Relaxed structures: Pnma SrZnO2(001) on Pnnm FeP2(001)

3 cells of SrZnO2(001) on 2 of FeP2(001), with [100] along [010]; the film is strained by −1.6% and −2.9% in the plane and +1.5% along its normal. The learned potential PET-MAD placed the film on the substrate, for up to three pairs of terminations. DFT then relaxed up to 6 Å on each side of the interface, with the rest of the substrate held and the rest of the film rigid, and the same atoms of each slab alone.

The interface (34 Fe, 48 O, 68 P, 24 Sr and 24 Zn atoms), relaxed in r2SCAN+rVV10:
198
Lattice="0 5.6211 0 -9.8365 0 0 0 0 60.48" pbc="T T F"
Fe -9.833 0.001 7.787
Fe -4.915 0.001 7.787
P -9.035 2.02 7.774
P -4.117 2.02 7.774
P -5.71 3.601 7.77
P -0.792 3.601 7.77
P -6.534 0.743 8.972
P -1.616 0.743 8.972
Fe -7.375 2.813 8.998
Fe -2.457 2.813 8.998
P -8.213 4.885 8.969
P -3.294 4.885 8.969
Fe -9.834 0.002 10.399
Fe -4.915 0.002 10.399
P -8.996 2.074 10.376
P -4.078 2.074 10.376
P -5.756 3.555 10.375
P -0.838 3.555 10.375
P -6.535 0.731 11.715
P -1.617 0.731 11.715
Fe -7.377 2.811 11.718
Fe -2.459 2.811 11.718
P -8.218 4.89 11.715
P -3.299 4.89 11.715
Fe -4.918 0 13.059
Fe 0 0 13.059
P -8.996 2.076 13.059
P -4.078 2.076 13.059
P -5.758 3.545 13.059
P -0.84 3.545 13.059
P -6.537 0.735 14.415
P -1.619 0.735 14.415
Fe -7.377 2.811 14.415
Fe -2.459 2.811 14.415
P -8.217 4.886 14.415
P -3.299 4.886 14.415
Fe -4.918 0 15.77
Fe 0 0 15.77
P -8.996 2.076 15.77
P -4.078 2.076 15.77
P -5.758 3.545 15.77
P -0.84 3.545 15.77
P -6.537 0.735 17.125
P -1.619 0.735 17.125
Fe -7.377 2.811 17.125
Fe -2.459 2.811 17.125
P -8.217 4.886 17.125
P -3.299 4.886 17.125
Fe -4.918 0 18.481
Fe 0 0 18.481
P -8.996 2.076 18.481
P -4.078 2.076 18.481
P -5.758 3.545 18.481
P -0.84 3.545 18.481
P -6.537 0.735 19.836
P -1.619 0.735 19.836
Fe -7.377 2.811 19.836
Fe -2.459 2.811 19.836
P -8.217 4.886 19.836
P -3.299 4.886 19.836
Fe -4.918 0 21.191
Fe 0 0 21.191
P -8.996 2.076 21.191
P -4.078 2.076 21.191
P -5.758 3.545 21.191
P -0.84 3.545 21.191
P -6.537 0.735 22.547
P -1.619 0.735 22.547
Fe -7.377 2.811 22.547
Fe -2.459 2.811 22.547
P -8.217 4.886 22.547
P -3.299 4.886 22.547
Fe -4.918 0 23.902
Fe 0 0 23.902
P -8.996 2.076 23.902
P -4.078 2.076 23.902
P -5.758 3.545 23.902
P -0.84 3.545 23.902
P -6.537 0.738 25.262
P -1.612 0.731 25.263
Fe -7.374 2.811 25.255
Fe -2.459 2.808 25.27
P -8.213 4.886 25.259
P -3.309 4.886 25.266
Fe -9.82 0.001 26.604
P -8.961 2.067 26.623
P -4.1 2.07 26.591
P -5.793 3.549 26.629
P -0.804 3.547 26.559
Fe -4.935 5.617 26.61
P -6.525 0.729 28.049
P -1.596 0.729 27.986
Fe -7.394 2.811 27.986
Fe -2.435 2.805 27.955
P -8.247 4.89 28.045
P -3.301 4.885 27.984
P -4.151 2.095 29.112
P -0.744 3.49 29.069
Fe -4.821 0.016 29.307
P -5.69 3.551 29.314
Fe -0.116 5.554 29.329
P -9.005 2.071 29.502
O -7.221 0.007 31.125
O -0.673 0.095 31.132
O -4.01 5.548 31.07
Zn -2.379 0.444 31.915
Zn -8.812 0.545 31.945
Zn -5.637 0.428 32.011
Sr -7.275 3.333 31.954
Sr -3.999 3.325 32.084
Sr -0.672 3.365 32.13
O -2.341 1.886 33.222
O -8.899 1.905 33.323
O -5.61 1.891 33.271
O -8.907 4.694 33.475
O -5.588 4.67 33.504
O -2.349 4.687 33.453
Sr -7.258 0.491 34.722
Sr -3.975 0.492 34.742
Sr -0.693 0.505 34.716
Zn -5.631 3.24 34.769
Zn -8.872 3.277 34.776
Zn -2.344 3.257 34.756
O -7.251 2.917 35.808
O -3.97 2.909 35.776
O -0.706 2.929 35.771
O -8.893 0.174 36.678
O -5.614 0.174 36.678
O -2.336 0.174 36.678
Sr -8.893 2.643 37.722
Sr -5.614 2.643 37.722
Sr -2.336 2.643 37.722
Zn -7.254 5.503 37.718
Zn -3.975 5.503 37.718
Zn -0.696 5.503 37.718
O -7.254 4.074 39.021
O -3.975 4.074 39.021
O -0.696 4.074 39.021
O -7.254 1.264 39.171
O -3.975 1.264 39.171
O -0.697 1.264 39.171
Zn -7.254 2.693 40.474
Zn -3.975 2.693 40.474
Zn -0.696 2.693 40.474
Sr -8.893 5.453 40.47
Sr -5.615 5.453 40.47
Sr -2.336 5.453 40.47
O -8.893 2.984 41.514
O -5.614 2.984 41.514
O -2.336 2.984 41.514
O -7.254 0.097 42.421
O -3.975 0.097 42.421
O -0.696 0.097 42.421
Zn -8.893 0.389 43.461
Zn -5.615 0.389 43.461
Zn -2.336 0.389 43.461
Sr -7.254 3.248 43.465
Sr -3.975 3.248 43.465
Sr -0.696 3.248 43.465
O -8.893 1.817 44.764
O -5.615 1.817 44.764
O -2.336 1.817 44.764
O -8.893 4.628 44.913
O -5.615 4.628 44.913
O -2.336 4.628 44.913
Sr -7.254 0.438 46.212
Sr -3.975 0.438 46.212
Sr -0.696 0.438 46.212
Zn -8.893 3.2 46.217
Zn -5.614 3.2 46.217
Zn -2.336 3.2 46.217
O -7.254 2.907 47.257
O -3.975 2.907 47.257
O -0.696 2.907 47.257
O -8.892 0.153 48.135
O -5.613 0.153 48.135
O -2.334 0.153 48.135
Zn -7.253 5.412 49.141
Zn -3.974 5.412 49.141
Zn -0.695 5.412 49.141
Sr -8.894 2.533 49.237
Sr -5.615 2.533 49.237
Sr -2.336 2.533 49.237
O -7.256 3.989 50.424
O -3.977 3.989 50.424
O -0.698 3.989 50.424
O -7.256 1.114 50.689
O -3.977 1.114 50.689
O -0.698 1.114 50.689
Sr -8.893 5.247 51.818
Sr -5.615 5.247 51.818
Sr -2.336 5.247 51.818
Zn -7.253 2.562 52.023
Zn -3.975 2.562 52.023
Zn -0.696 2.562 52.023
O -8.894 2.99 52.797
O -5.615 2.99 52.797
O -2.336 2.99 52.797

The strained slab of Pnma SrZnO2(001) alone (48 O, 24 Sr and 24 Zn atoms), relaxed in r2SCAN+rVV10:
96
Lattice="0 5.6211 0 -9.8365 0 0 0 0 35.84" pbc="T T F"
O -7.239 0.008 7.092
O -3.961 0.008 7.092
O -0.681 0.008 7.091
Zn -8.878 0.457 7.861
Zn -5.599 0.457 7.861
Zn -2.321 0.457 7.861
Sr -7.239 3.391 8.073
Sr -3.961 3.39 8.073
Sr -0.682 3.39 8.073
O -8.879 1.91 9.194
O -5.6 1.91 9.194
O -2.321 1.91 9.194
O -8.879 4.653 9.466
O -5.6 4.654 9.466
O -2.321 4.653 9.466
Sr -7.239 0.489 10.656
Sr -3.96 0.489 10.656
Sr -0.682 0.488 10.656
Zn -8.879 3.235 10.754
Zn -5.6 3.235 10.753
Zn -2.321 3.235 10.753
O -7.239 2.852 11.75
O -3.96 2.853 11.75
O -0.681 2.853 11.75
O -8.878 0.098 12.629
O -5.599 0.098 12.629
O -2.321 0.098 12.629
Sr -8.878 2.567 13.673
Sr -5.599 2.567 13.673
Sr -2.321 2.567 13.673
Zn -7.239 5.428 13.669
Zn -3.96 5.428 13.669
Zn -0.681 5.428 13.669
O -7.239 3.999 14.972
O -3.96 3.999 14.972
O -0.681 3.999 14.972
O -7.239 1.188 15.121
O -3.96 1.188 15.121
O -0.682 1.188 15.121
Zn -7.239 2.617 16.424
Zn -3.96 2.617 16.424
Zn -0.681 2.617 16.424
Sr -8.878 5.378 16.42
Sr -5.6 5.378 16.42
Sr -2.321 5.378 16.42
O -8.878 2.908 17.465
O -5.599 2.908 17.465
O -2.321 2.908 17.465
O -7.239 0.021 18.372
O -3.96 0.021 18.372
O -0.681 0.021 18.372
Zn -8.879 0.313 19.411
Zn -5.6 0.313 19.411
Zn -2.321 0.313 19.411
Sr -7.239 3.173 19.416
Sr -3.96 3.173 19.416
Sr -0.681 3.173 19.416
O -8.878 1.742 20.715
O -5.6 1.742 20.715
O -2.321 1.742 20.715
O -8.878 4.553 20.864
O -5.6 4.553 20.864
O -2.321 4.553 20.864
Sr -7.239 0.362 22.163
Sr -3.96 0.362 22.163
Sr -0.681 0.362 22.163
Zn -8.878 3.124 22.167
Zn -5.599 3.124 22.167
Zn -2.321 3.124 22.167
O -7.239 2.832 23.207
O -3.96 2.832 23.207
O -0.681 2.832 23.207
O -8.877 0.078 24.086
O -5.598 0.078 24.086
O -2.319 0.078 24.086
Zn -7.238 5.337 25.091
Zn -3.959 5.337 25.091
Zn -0.68 5.337 25.091
Sr -8.879 2.457 25.188
Sr -5.6 2.457 25.188
Sr -2.321 2.457 25.188
O -7.241 3.914 26.375
O -3.962 3.914 26.375
O -0.683 3.914 26.375
O -7.241 1.038 26.64
O -3.962 1.038 26.64
O -0.683 1.038 26.64
Sr -8.878 5.172 27.769
Sr -5.6 5.172 27.769
Sr -2.321 5.172 27.769
Zn -7.239 2.486 27.974
Zn -3.96 2.486 27.974
Zn -0.681 2.486 27.974
O -8.879 2.915 28.747
O -5.6 2.915 28.747
O -2.321 2.915 28.747
